Relaxed structures from a DFT study of Ta on Mo's site at the 1/2⟨111⟩ edge dislocation in Mo (Im-3m)

They can include metastable forms and reference structures, such as a clean host or a free molecule. Learned potentials proposed many of the starting structures, and made any amorphous part.

The defect in the dipole's cell (Mo608Ta), relaxed in PBEsol with the first 428 atoms held:
609
Lattice="39.4671 0 0 0.48 30.9928 -2.5555 0 0 7.6665" pbc="T T T"
Mo 0.737 15.525 -1.279
Mo 19.166 15.548 -1.276
Mo 3.352 15.666 -1.283
Mo 16.553 15.688 -1.271
Mo 5.978 15.79 -1.285
Mo 13.926 15.808 -1.269
Mo 8.623 15.868 -1.281
Mo 11.278 15.875 -1.274
Mo 3.249 20.169 -1.292
Mo 16.651 20.191 -1.264
Mo 5.921 20.255 -1.288
Mo 8.605 20.305 -1.281
Mo 11.294 20.31 -1.274
Mo 13.979 20.27 -1.267
Mo 19.516 24.539 -1.283
Mo 39.84 24.508 -1.276
Mo 3.116 24.606 -1.279
Mo 16.776 24.633 -1.279
Mo 5.853 24.684 -1.278
Mo 8.585 24.732 -1.278
Mo 11.314 24.739 -1.277
Mo 14.043 24.704 -1.277
Mo 22.545 28.731 -1.287
Mo 36.798 28.696 -1.271
Mo 39.632 28.833 -1.274
Mo 19.711 28.874 -1.284
Mo 2.982 28.958 -1.275
Mo 16.897 29.002 -1.282
Mo 5.782 29.067 -1.276
Mo 8.563 29.141 -1.276
Mo 14.105 29.103 -1.283
Mo 11.332 29.156 -1.281
Mo 7.921 9.15 -0.061
Mo 0.536 0.027 -0.001
Mo 17.433 0.123 -0.001
Mo 3.369 0.162 -0.002
Mo 6.193 0.287 -0.003
Mo 14.602 0.259 -0.001
Mo 8.998 0.365 -0.001
Mo 11.792 0.355 -0.001
Mo 26 4.092 0.002
Mo 28.751 4.053 -0.001
Mo 31.499 4.063 -0.003
Mo 34.255 4.121 -0.004
Mo 23.237 4.174 0.003
Mo 37.024 4.211 -0.005
Mo 0.342 4.321 -0.009
Mo 20.457 4.281 0.006
Mo 3.151 4.448 -0.015
Mo 17.654 4.41 0.012
Mo 6.005 4.602 -0.018
Mo 14.806 4.567 0.015
Mo 11.882 4.737 0
Mo 8.942 4.756 -0.001
Mo 26.061 8.509 -0.007
Mo 28.769 8.474 -0.003
Mo 31.477 8.481 0.001
Mo 34.185 8.527 0.005
Mo 23.36 8.578 -0.009
Mo 36.887 8.604 0.007
Mo 20.668 8.673 -0.008
Mo 39.581 8.703 0.005
Mo 2.783 8.817 0
Mo 17.996 8.785 -0.003
Mo 15.368 8.926 0.015
Mo 5.402 8.957 -0.021
Mo 10.372 9.237 0.008
Mo 20.845 13.179 -0.012
Mo 39.395 13.207 0.009
Mo 2.541 13.349 0.006
Mo 18.233 13.32 -0.008
Mo 5.145 13.5 0.004
Mo 15.631 13.474 -0.004
Mo 7.76 13.626 0.002
Mo 13.021 13.609 -0.001
Mo 10.391 13.67 0
Mo 2.426 17.883 -0.013
Mo 18.353 17.864 0.012
Mo 5.066 17.995 -0.012
Mo 15.719 17.981 0.014
Mo 7.724 18.072 -0.007
Mo 10.396 18.096 0.002
Mo 13.065 18.064 0.01
Mo 2.286 22.367 -0.008
Mo 15.813 22.448 0.007
Mo 18.508 22.36 0.006
Mo 4.986 22.452 -0.007
Mo 7.693 22.509 -0.004
Mo 10.401 22.529 0.001
Mo 13.109 22.507 0.004
Mo 21.483 26.634 -0.013
Mo 38.8 26.642 0.008
Mo 2.124 26.756 0.004
Mo 18.688 26.756 -0.007
Mo 4.898 26.854 0.002
Mo 7.657 26.924 0.001
Mo 10.407 26.95 0
Mo 13.156 26.926 -0.003
Mo 15.914 26.857 -0.004
Mo 30.145 30.628 -0.002
Mo 27.348 30.669 -0.003
Mo 32.944 30.681 0
Mo 24.531 30.783 -0.001
Mo 35.763 30.797 -0.001
Mo 21.696 30.924 -0.001
Mo 38.594 30.931 -0.001
Mo 12.836 9.119 0.058
Mo 4.847 6.682 1.25
Mo 7.726 6.818 1.226
Mo 30.587 1.847 1.276
Mo 25.041 1.926 1.281
Mo 27.819 1.855 1.279
Mo 33.362 1.905 1.274
Mo 22.242 2.038 1.281
Mo 36.157 2.006 1.274
Mo 38.969 2.127 1.272
Mo 19.421 2.17 1.283
Mo 2.33 2.26 1.269
Mo 16.58 2.319 1.285
Mo 5.179 2.408 1.269
Mo 8.033 2.543 1.271
Mo 13.721 2.477 1.281
Mo 10.875 2.571 1.279
Mo 25.12 6.316 1.276
Mo 27.85 6.268 1.276
Mo 30.578 6.262 1.276
Mo 33.309 6.298 1.277
Mo 22.385 6.396 1.278
Mo 36.044 6.367 1.277
Mo 19.643 6.496 1.283
Mo 38.785 6.46 1.275
Mo 2.066 6.567 1.267
Mo 16.886 6.612 1.296
Mo 14.068 6.742 1.31
Mo 11.056 6.852 1.3
Mo 22.534 10.842 1.262
Mo 38.594 10.906 1.29
Mo 1.764 11.03 1.288
Mo 19.887 10.957 1.265
Mo 17.268 11.093 1.27
Mo 4.369 11.178 1.281
Mo 14.681 11.264 1.281
Mo 6.945 11.353 1.271
Mo 12.107 11.42 1.286
Mo 9.524 11.462 1.274
Mo 1.608 15.573 1.275
Mo 17.425 15.642 1.284
Mo 4.225 15.71 1.271
Mo 6.857 15.822 1.271
Mo 14.804 15.772 1.287
Mo 9.509 15.879 1.276
Mo 12.163 15.86 1.284
Mo 1.477 20.097 1.264
Mo 4.138 20.201 1.263
Mo 14.872 20.248 1.29
Mo 17.538 20.157 1.291
Mo 6.814 20.276 1.27
Mo 9.502 20.311 1.276
Mo 12.19 20.302 1.284
Mo 1.288 24.542 1.279
Mo 4.029 24.635 1.277
Mo 17.689 24.604 1.276
Mo 6.765 24.704 1.276
Mo 9.495 24.739 1.278
Mo 12.223 24.732 1.278
Mo 14.953 24.684 1.278
Mo 23.495 28.68 1.269
Mo 37.745 28.743 1.284
Mo 20.653 28.828 1.27
Mo 1.106 28.876 1.282
Mo 3.917 28.997 1.28
Mo 17.833 28.961 1.272
Mo 6.712 29.097 1.28
Mo 12.255 29.145 1.275
Mo 15.033 29.074 1.272
Mo 9.486 29.154 1.278
Mo 37.95 4.246 2.55
Mo 1.275 4.361 2.545
Mo 4.096 4.495 2.539
Mo 6.971 4.659 2.537
Mo 26.964 8.493 2.55
Mo 21.564 8.639 2.547
Mo 24.26 8.552 2.547
Mo 6.254 9.014 2.521
Mo 8.748 9.203 2.507
Mo 19.102 13.271 2.546
Mo 3.303 17.923 2.542
Mo 5.95 18.025 2.544
Mo 3.185 22.398 2.547
Mo 5.887 22.475 2.549
Mo 19.617 26.718 2.547
Mo 1.48 0.072 2.554
Mo 18.378 0.075 2.554
Mo 4.312 0.206 2.554
Mo 15.544 0.216 2.554
Mo 7.13 0.321 2.553
Mo 12.727 0.331 2.556
Mo 9.93 0.373 2.554
Mo 24.16 4.143 2.558
Mo 26.917 4.074 2.557
Mo 29.666 4.051 2.554
Mo 32.417 4.078 2.552
Mo 35.176 4.148 2.552
Mo 21.386 4.243 2.561
Mo 18.592 4.365 2.566
Mo 15.761 4.51 2.57
Mo 12.871 4.684 2.567
Mo 9.923 4.78 2.555
Mo 29.671 8.472 2.554
Mo 32.38 8.492 2.558
Mo 35.087 8.55 2.561
Mo 37.787 8.635 2.562
Mo 1.008 8.739 2.56
Mo 18.882 8.746 2.551
Mo 3.665 8.86 2.552
Mo 16.235 8.876 2.562
Mo 13.665 9.045 2.599
Mo 11.18 9.222 2.593
Mo 0.801 13.253 2.564
Mo 3.409 13.399 2.561
Mo 16.498 13.422 2.551
Mo 6.015 13.547 2.559
Mo 13.892 13.569 2.553
Mo 8.635 13.652 2.557
Mo 11.269 13.661 2.556
Mo 16.6 17.945 2.569
Mo 13.952 18.041 2.567
Mo 8.614 18.086 2.55
Mo 11.287 18.092 2.56
Mo 16.712 22.421 2.562
Mo 8.596 22.52 2.553
Mo 11.304 22.526 2.557
Mo 14.012 22.491 2.56
Mo 39.732 26.682 2.562
Mo 3.05 26.791 2.558
Mo 16.837 26.826 2.55
Mo 5.819 26.882 2.557
Mo 8.574 26.938 2.556
Mo 11.323 26.948 2.554
Mo 14.074 26.907 2.552
Mo 28.282 30.645 2.554
Mo 31.076 30.636 2.555
Mo 25.472 30.74 2.554
Mo 33.881 30.716 2.556
Mo 36.706 30.841 2.555
Mo 22.642 30.876 2.555
Mo 39.539 30.976 2.555
Mo 28.742 1.844 3.833
Mo 25.969 1.896 3.836
Mo 31.511 1.86 3.83
Mo 34.292 1.935 3.829
Mo 23.177 1.997 3.836
Mo 37.092 2.045 3.829
Mo 20.364 2.124 3.837
Mo 0.443 2.17 3.827
Mo 3.277 2.308 3.824
Mo 17.53 2.267 3.84
Mo 14.674 2.425 3.839
Mo 6.132 2.458 3.825
Mo 8.98 2.568 3.826
Mo 11.822 2.555 3.837
Mo 26.031 6.296 3.831
Mo 28.759 6.262 3.831
Mo 31.488 6.269 3.831
Mo 34.22 6.318 3.832
Mo 23.297 6.366 3.832
Mo 36.957 6.397 3.832
Mo 0.233 6.494 3.828
Mo 20.558 6.461 3.835
Mo 2.987 6.605 3.816
Mo 17.809 6.572 3.845
Mo 5.788 6.724 3.801
Mo 8.73 6.847 3.791
Mo 36.823 10.834 3.845
Mo 20.767 10.916 3.819
Mo 39.476 10.945 3.845
Mo 18.138 11.045 3.824
Mo 2.636 11.076 3.842
Mo 5.231 11.236 3.833
Mo 15.54 11.203 3.832
Mo 7.805 11.399 3.826
Mo 12.967 11.376 3.841
Mo 10.387 11.468 3.835
Mo 2.48 15.62 3.828
Mo 18.296 15.595 3.837
Mo 15.679 15.732 3.841
Mo 5.101 15.752 3.825
Mo 7.739 15.848 3.828
Mo 13.045 15.837 3.841
Mo 10.394 15.881 3.835
Mo 2.362 20.134 3.819
Mo 18.423 20.121 3.846
Mo 5.028 20.23 3.821
Mo 15.762 20.221 3.846
Mo 7.709 20.293 3.827
Mo 10.398 20.313 3.834
Mo 13.085 20.288 3.841
Mo 2.202 24.575 3.833
Mo 18.602 24.572 3.83
Mo 4.942 24.661 3.832
Mo 7.675 24.72 3.832
Mo 10.405 24.741 3.833
Mo 13.133 24.72 3.833
Mo 15.864 24.66 3.832
Mo 35.848 28.646 3.84
Mo 21.598 28.781 3.825
Mo 38.689 28.789 3.839
Mo 2.045 28.918 3.836
Mo 18.771 28.919 3.827
Mo 4.851 29.034 3.835
Mo 15.964 29.04 3.828
Mo 7.638 29.122 3.835
Mo 13.179 29.128 3.829
Mo 10.409 29.159 3.832
Mo 15.018 6.695 3.86
Mo 12.106 6.833 3.881
Mo 19.324 0.027 5.11
Mo 2.425 0.117 5.11
Mo 5.254 0.248 5.109
Mo 16.488 0.17 5.109
Mo 8.065 0.348 5.109
Mo 13.663 0.298 5.111
Mo 10.86 0.369 5.109
Mo 25.081 4.116 5.113
Mo 27.834 4.061 5.111
Mo 30.582 4.054 5.108
Mo 33.335 4.097 5.107
Mo 22.313 4.207 5.115
Mo 36.099 4.179 5.106
Mo 19.526 4.322 5.119
Mo 38.878 4.283 5.103
Mo 2.211 4.403 5.099
Mo 5.047 4.546 5.093
Mo 16.71 4.458 5.126
Mo 13.843 4.626 5.127
Mo 7.948 4.712 5.099
Mo 10.895 4.772 5.108
Mo 25.16 8.528 5.103
Mo 27.866 8.482 5.106
Mo 30.574 8.474 5.11
Mo 33.283 8.508 5.114
Mo 22.462 8.607 5.102
Mo 35.988 8.576 5.117
Mo 19.774 8.708 5.104
Mo 38.685 8.668 5.117
Mo 1.898 8.776 5.114
Mo 17.114 8.829 5.112
Mo 4.54 8.907 5.101
Mo 14.512 8.981 5.139
Mo 7.095 9.082 5.061
Mo 9.574 9.234 5.087
Mo 19.972 13.224 5.099
Mo 38.521 13.163 5.121
Mo 1.672 13.3 5.119
Mo 4.277 13.45 5.115
Mo 17.365 13.37 5.104
Mo 14.762 13.523 5.107
Mo 6.886 13.59 5.114
Mo 12.146 13.64 5.111
Mo 9.513 13.667 5.112
Mo 1.55 17.84 5.099
Mo 17.478 17.906 5.124
Mo 4.184 17.96 5.098
Mo 14.837 18.013 5.123
Mo 6.836 18.051 5.101
Mo 9.504 18.094 5.109
Mo 12.177 18.081 5.118
Mo 1.388 22.334 5.103
Mo 4.085 22.426 5.103
Mo 17.611 22.392 5.118
Mo 6.79 22.494 5.105
Mo 9.499 22.527 5.11
Mo 12.207 22.519 5.113
Mo 14.913 22.471 5.117
Mo 1.196 26.72 5.116
Mo 20.548 26.677 5.101
Mo 3.974 26.824 5.113
Mo 17.761 26.792 5.105
Mo 6.739 26.905 5.112
Mo 9.491 26.947 5.111
Mo 12.239 26.94 5.108
Mo 14.993 26.884 5.107
Mo 29.214 30.631 5.111
Mo 26.411 30.701 5.109
Mo 32.009 30.654 5.112
Mo 23.587 30.829 5.11
Mo 34.821 30.755 5.111
Mo 37.65 30.886 5.111
Mo 20.75 30.972 5.11
Mo 12.011 9.179 5.168
Mo 6.746 6.771 6.35
Mo 29.665 1.842 6.388
Mo 26.895 1.872 6.391
Mo 32.435 1.88 6.385
Mo 24.11 1.959 6.391
Mo 35.223 1.969 6.385
Mo 21.304 2.08 6.392
Mo 38.03 2.085 6.383
Mo 1.385 2.214 6.382
Mo 18.477 2.218 6.394
Mo 4.227 2.357 6.38
Mo 15.628 2.372 6.396
Mo 7.084 2.505 6.384
Mo 12.77 2.521 6.391
Mo 9.927 2.575 6.386
Mo 24.209 6.34 6.387
Mo 26.94 6.28 6.386
Mo 29.668 6.26 6.387
Mo 32.398 6.281 6.387
Mo 35.132 6.341 6.387
Mo 21.472 6.427 6.389
Mo 37.871 6.428 6.387
Mo 1.149 6.53 6.381
Mo 18.727 6.533 6.397
Mo 3.913 6.644 6.367
Mo 15.956 6.653 6.412
Mo 13.098 6.794 6.433
Mo 9.837 6.851 6.375
Mo 21.649 10.878 6.373
Mo 37.71 10.868 6.401
Mo 0.888 10.987 6.401
Mo 19.011 11 6.377
Mo 3.505 11.125 6.396
Mo 16.403 11.146 6.383
Mo 6.089 11.297 6.385
Mo 13.826 11.325 6.396
Mo 8.665 11.438 6.381
Mo 11.248 11.452 6.396
Ta 29.684 19.539 -1.281
Mo 27.077 19.625 -1.285
Mo 32.291 19.607 -1.276
Mo 24.525 19.794 -1.276
Mo 34.844 19.767 -1.283
Mo 37.44 19.927 -1.29
Mo 21.928 19.953 -1.268
Mo 0.596 20.057 -1.292
Mo 19.305 20.083 -1.265
Mo 27.967 24.174 -1.334
Mo 25.056 24.305 -1.306
Mo 22.264 24.426 -1.292
Mo 37.088 24.398 -1.264
Mo 28.253 28.446 -1.284
Mo 31.095 28.435 -1.272
Mo 33.945 28.546 -1.272
Mo 25.401 28.574 -1.285
Mo 31.358 24.163 -1.226
Mo 34.289 24.28 -1.249
Mo 28.785 12.907 -0.006
Mo 31.459 12.914 0.003
Mo 26.12 12.958 -0.013
Mo 34.123 12.975 0.009
Mo 23.471 13.053 -0.015
Mo 36.769 13.079 0.011
Mo 28.797 17.323 0.006
Mo 31.439 17.346 -0.003
Mo 26.175 17.427 0.004
Mo 34.06 17.452 -0.006
Mo 23.571 17.575 0.003
Mo 36.664 17.604 -0.009
Mo 20.968 17.726 0.009
Mo 39.272 17.749 -0.011
Mo 28.888 21.804 -0.027
Mo 31.321 21.804 0.046
Mo 26.4 21.953 -0.043
Mo 33.819 21.993 0.03
Mo 23.833 22.122 -0.008
Mo 36.408 22.142 0
Mo 21.188 22.253 0.004
Mo 39.066 22.264 -0.007
Mo 30.154 26.223 -0.001
Mo 27.205 26.316 -0.014
Mo 33.109 26.347 0.017
Mo 24.313 26.489 -0.017
Mo 35.981 26.509 0.015
Mo 26.006 24.258 1.241
Mo 27.882 10.698 1.27
Mo 30.571 10.688 1.277
Mo 33.258 10.725 1.285
Mo 25.2 10.75 1.264
Mo 35.935 10.801 1.29
Mo 27.91 15.14 1.269
Mo 30.567 15.117 1.279
Mo 25.266 15.225 1.267
Mo 33.216 15.178 1.284
Mo 35.848 15.291 1.283
Mo 22.645 15.355 1.271
Mo 38.463 15.43 1.279
Mo 20.035 15.499 1.277
Mo 30.556 19.539 1.292
Mo 27.963 19.58 1.276
Mo 25.386 19.733 1.278
Mo 33.131 19.652 1.28
Mo 35.704 19.825 1.27
Mo 22.801 19.904 1.284
Mo 20.182 20.042 1.29
Mo 38.309 19.972 1.265
Mo 29.022 24.157 1.26
Mo 32.357 24.186 1.33
Mo 35.23 24.322 1.303
Mo 23.187 24.387 1.258
Mo 38.008 24.435 1.286
Mo 20.429 24.503 1.271
Mo 29.2 28.43 1.274
Mo 26.354 28.522 1.272
Mo 32.043 28.461 1.282
Mo 34.898 28.596 1.284
Mo 27.005 12.932 2.544
Mo 24.352 13.017 2.54
Mo 21.718 13.134 2.542
Mo 32.317 17.372 2.549
Mo 34.928 17.503 2.548
Mo 37.532 17.654 2.546
Mo 0.677 17.795 2.544
Mo 29.694 21.771 2.547
Mo 27.228 21.883 2.498
Mo 24.699 22.072 2.539
Mo 0.492 22.299 2.548
Mo 25.268 26.432 2.538
Mo 22.42 26.589 2.541
Mo 29.677 12.905 2.552
Mo 32.35 12.926 2.561
Mo 35.007 13.006 2.566
Mo 37.647 13.12 2.566
Mo 29.681 17.325 2.553
Mo 27.046 17.385 2.557
Mo 24.438 17.524 2.559
Mo 21.837 17.678 2.562
Mo 19.226 17.819 2.566
Mo 32.151 21.858 2.611
Mo 34.671 22.046 2.572
Mo 22.074 22.213 2.557
Mo 37.291 22.186 2.552
Mo 19.404 22.326 2.561
Mo 31.139 26.25 2.553
Mo 28.194 26.264 2.556
Mo 34.074 26.403 2.572
Mo 36.926 26.555 2.568
Mo 26.093 10.729 3.821
Mo 28.778 10.689 3.828
Mo 31.467 10.696 3.835
Mo 34.153 10.745 3.842
Mo 23.42 10.807 3.818
Mo 28.791 15.12 3.825
Mo 31.448 15.134 3.836
Mo 26.144 15.189 3.821
Mo 34.095 15.211 3.839
Mo 23.517 15.309 3.824
Mo 36.72 15.337 3.837
Mo 20.905 15.45 3.83
Mo 39.334 15.477 3.833
Mo 28.812 19.546 3.812
Mo 31.406 19.566 3.83
Mo 26.238 19.673 3.827
Mo 33.984 19.707 3.829
Mo 23.665 19.852 3.838
Mo 36.568 19.878 3.824
Mo 21.059 19.998 3.843
Mo 39.186 20.016 3.819
Mo 26.975 24.206 3.784
Mo 30.267 24.157 3.844
Mo 24.117 24.347 3.808
Mo 21.345 24.466 3.824
Mo 38.926 24.473 3.838
Mo 30.148 28.428 3.835
Mo 27.305 28.479 3.828
Mo 32.992 28.499 3.837
Mo 24.447 28.627 3.825
Mo 33.333 24.234 3.872
Mo 36.164 24.359 3.853
Mo 27.895 12.917 5.102
Mo 30.568 12.905 5.111
Mo 25.234 12.984 5.097
Mo 33.236 12.95 5.118
Mo 35.889 13.041 5.122
Mo 22.593 13.093 5.096
Mo 30.564 17.318 5.099
Mo 27.922 17.355 5.109
Mo 33.189 17.41 5.102
Mo 25.305 17.471 5.112
Mo 22.705 17.627 5.117
Mo 35.796 17.553 5.104
Mo 38.401 17.702 5.1
Mo 20.098 17.773 5.12
Mo 28.057 21.822 5.055
Mo 30.493 21.796 5.124
Mo 25.554 22.02 5.082
Mo 35.534 22.095 5.118
Mo 22.956 22.17 5.109
Mo 38.175 22.226 5.106
Mo 20.297 22.291 5.116
Mo 29.182 26.23 5.112
Mo 32.131 26.295 5.123
Mo 26.231 26.374 5.093
Mo 23.364 26.541 5.095
Mo 35.031 26.458 5.127
Mo 37.865 26.6 5.122
Mo 32.978 21.924 5.155
Mo 26.987 10.71 6.379
Mo 29.675 10.687 6.386
Mo 32.363 10.708 6.393
Mo 24.31 10.779 6.373
Mo 35.044 10.772 6.4
Mo 29.678 15.114 6.385
Mo 32.335 15.15 6.394
Mo 27.024 15.158 6.378
Mo 34.972 15.25 6.395
Mo 24.391 15.265 6.378
Mo 21.774 15.402 6.384
Mo 37.593 15.383 6.391
